Relaxed structures: La2CoNiCu2Si4

Biaxial strain was applied to La2CoNiCu2Si4 in the (110) plane. Positive strain is tensile. The atoms and the rest of the lattice relaxed, so that the only stress is the imposed one.

La2CoNiCu2Si4 (P4mm), relaxed in r2SCAN (VASP):
{"group": "P4mm", "cell": {"a": 4.117, "c": 9.707}, "sites": [["Co", "1a", 0, 0, 0.3831], ["Cu", "2c", 0, 0.5, 0], ["La", "1a", 0, 0, 0.747], ["La", "1b", 0.5, 0.5, 0.253], ["Ni", "1b", 0.5, 0.5, 0.6177], ["Si", "1a", 0, 0, 0.1415], ["Si", "1b", 0.5, 0.5, 0.8636], ["Si", "2c", 0, 0.5, 0.4971]]}

La2CoNiCu2Si4 (P4mm), relaxed in PBEsol (VASP):
{"group": "P4mm", "cell": {"a": 4.087, "c": 9.621}, "sites": [["Co", "1a", 0, 0, 0.3824], ["Cu", "2c", 0, 0.5, 0.9999], ["La", "1a", 0, 0, 0.7468], ["La", "1b", 0.5, 0.5, 0.2533], ["Ni", "1b", 0.5, 0.5, 0.6186], ["Si", "1a", 0, 0, 0.1415], ["Si", "1b", 0.5, 0.5, 0.863], ["Si", "2c", 0, 0.5, 0.4973]]}

La2CoNiCu2Si4 (P4mm), relaxed in LDA (GPAW):
{"group": "P4mm", "cell": {"a": 4.06, "c": 9.529}, "sites": [["Co", "1a", 0, 0, 0.3822], ["Cu", "2c", 0, 0.5, 0.9998], ["La", "1a", 0, 0, 0.7475], ["La", "1b", 0.5, 0.5, 0.2527], ["Ni", "1b", 0.5, 0.5, 0.6187], ["Si", "1a", 0, 0, 0.1407], ["Si", "1b", 0.5, 0.5, 0.8634], ["Si", "2c", 0, 0.5, 0.4976]]}

La2CoNiCu2Si4 (P4mm), relaxed in rMS-RPBEl (VASP):
{"group": "P4mm", "cell": {"a": 4.117, "c": 9.675}, "sites": [["Co", "1a", 0, 0, 0.3831], ["Cu", "2c", 0, 0.5, 0.0001], ["La", "1a", 0, 0, 0.7463], ["La", "1b", 0.5, 0.5, 0.254], ["Ni", "1b", 0.5, 0.5, 0.6175], ["Si", "1a", 0, 0, 0.1414], ["Si", "1b", 0.5, 0.5, 0.8633], ["Si", "2c", 0, 0.5, 0.4971]]}

La2CoNiCu2Si4 (P4mm), -1.5% biaxial strain in the (110) plane, relaxed in r2SCAN (VASP):
{"group": "Cmm2", "cell": {"a": 5.736, "b": 5.914, "c": 9.561}, "sites": [["Co", "2b", 0, 0.5, 0.3837], ["Cu", "4c", 0.25, 0.25, 0.9999], ["La", "2a", 0, 0, 0.2522], ["La", "2b", 0, 0.5, 0.7479], ["Ni", "2a", 0, 0, 0.6172], ["Si", "2a", 0, 0, 0.8638], ["Si", "2b", 0, 0.5, 0.1412], ["Si", "4c", 0.25, 0.25, 0.4971]]}

La2CoNiCu2Si4 (P4mm), -1.5% biaxial strain in the (110) plane, relaxed in PBEsol (VASP):
{"group": "Cmm2", "cell": {"a": 5.693, "b": 5.871, "c": 9.477}, "sites": [["Co", "2b", 0, 0.5, 0.383], ["Cu", "4c", 0.25, 0.25, 0.9998], ["La", "2a", 0, 0, 0.2525], ["La", "2b", 0, 0.5, 0.7478], ["Ni", "2a", 0, 0, 0.6181], ["Si", "2a", 0, 0, 0.8633], ["Si", "2b", 0, 0.5, 0.1411], ["Si", "4c", 0.25, 0.25, 0.4973]]}

La2CoNiCu2Si4 (P4mm), +1.5% biaxial strain in the (110) plane, relaxed in r2SCAN (VASP):
{"group": "Cmm2", "cell": {"a": 5.743, "b": 5.91, "c": 9.853}, "sites": [["Co", "2b", 0, 0.5, 0.617], ["Cu", "4c", 0.25, 0.25, 0], ["La", "2a", 0, 0, 0.7458], ["La", "2b", 0, 0.5, 0.2542], ["Ni", "2a", 0, 0, 0.3825], ["Si", "2a", 0, 0, 0.1361], ["Si", "2b", 0, 0.5, 0.8585], ["Si", "4c", 0.25, 0.25, 0.503]]}

La2CoNiCu2Si4 (P4mm), +1.5% biaxial strain in the (110) plane, relaxed in PBEsol (VASP):
{"group": "Cmm2", "cell": {"a": 5.699, "b": 5.867, "c": 9.765}, "sites": [["Co", "2b", 0, 0.5, 0.6178], ["Cu", "4c", 0.25, 0.25, 0], ["La", "2a", 0, 0, 0.7457], ["La", "2b", 0, 0.5, 0.2544], ["Ni", "2a", 0, 0, 0.3812], ["Si", "2a", 0, 0, 0.1368], ["Si", "2b", 0, 0.5, 0.8584], ["Si", "4c", 0.25, 0.25, 0.5028]]}

La2CoNiCu2Si4 (P4mm), +3% biaxial strain in the (110) plane, relaxed in r2SCAN (VASP):
{"group": "Cmm2", "cell": {"a": 5.669, "b": 5.998, "c": 9.998}, "sites": [["Co", "2b", 0, 0.5, 0.6167], ["Cu", "4c", 0.25, 0.25, 0.9998], ["La", "2a", 0, 0, 0.7449], ["La", "2b", 0, 0.5, 0.2554], ["Ni", "2a", 0, 0, 0.3831], ["Si", "2a", 0, 0, 0.1353], ["Si", "2b", 0, 0.5, 0.8588], ["Si", "4c", 0.25, 0.25, 0.5031]]}

La2CoNiCu2Si4 (P4mm), +3% biaxial strain in the (110) plane, relaxed in PBEsol (VASP):
{"group": "Cmm2", "cell": {"a": 5.624, "b": 5.953, "c": 9.91}, "sites": [["Co", "2b", 0, 0.5, 0.6178], ["Cu", "4c", 0.25, 0.25, 0], ["La", "2a", 0, 0, 0.7446], ["La", "2b", 0, 0.5, 0.2557], ["Ni", "2a", 0, 0, 0.3815], ["Si", "2a", 0, 0, 0.1362], ["Si", "2b", 0, 0.5, 0.8586], ["Si", "4c", 0.25, 0.25, 0.5028]]}

La2CoNiCu2Si4 (P4mm), +3% biaxial strain in the (110) plane, relaxed in LDA (GPAW):
{"group": "Cmm2", "cell": {"a": 5.581, "b": 5.914, "c": 9.814}, "sites": [["Co", "2b", 0, 0.5, 0.6181], ["Cu", "4c", 0.25, 0.25, 0.0001], ["La", "2a", 0, 0, 0.7452], ["La", "2b", 0, 0.5, 0.255], ["Ni", "2a", 0, 0, 0.3814], ["Si", "2a", 0, 0, 0.1356], ["Si", "2b", 0, 0.5, 0.8596], ["Si", "4c", 0.25, 0.25, 0.5025]]}

La2CoNiCu2Si4 (P4mm), +3% biaxial strain in the (110) plane, relaxed in rMS-RPBEl (VASP):
{"group": "Cmm2", "cell": {"a": 5.673, "b": 5.997, "c": 9.965}, "sites": [["Co", "2b", 0, 0.5, 0.6169], ["Cu", "4c", 0.25, 0.25, 0.9997], ["La", "2a", 0, 0, 0.744], ["La", "2b", 0, 0.5, 0.2561], ["Ni", "2a", 0, 0, 0.3828], ["Si", "2a", 0, 0, 0.1359], ["Si", "2b", 0, 0.5, 0.8587], ["Si", "4c", 0.25, 0.25, 0.503]]}

La2CoNiCu2Si4 (P4mm), +3% biaxial strain in the (110) plane, other dimensions held, relaxed in r2SCAN (VASP):
{"group": "Cmm2", "cell": {"a": 5.823, "b": 5.998, "c": 9.998}, "sites": [["Co", "2b", 0, 0.5, 0.6155], ["Cu", "4c", 0.25, 0.25, 0.9999], ["La", "2a", 0, 0, 0.7454], ["La", "2b", 0, 0.5, 0.2548], ["Ni", "2a", 0, 0, 0.3843], ["Si", "2a", 0, 0, 0.1362], ["Si", "2b", 0, 0.5, 0.8574], ["Si", "4c", 0.25, 0.25, 0.5034]]}

La2CoNiCu2Si4 (P4mm), +3% biaxial strain in the (110) plane, other dimensions held, relaxed in PBEsol (VASP):
{"group": "Cmm2", "cell": {"a": 5.78, "b": 5.953, "c": 9.91}, "sites": [["Co", "2b", 0, 0.5, 0.6164], ["Cu", "4c", 0.25, 0.25, 0], ["La", "2a", 0, 0, 0.7452], ["La", "2b", 0, 0.5, 0.255], ["Ni", "2a", 0, 0, 0.3828], ["Si", "2a", 0, 0, 0.137], ["Si", "2b", 0, 0.5, 0.8574], ["Si", "4c", 0.25, 0.25, 0.5031]]}
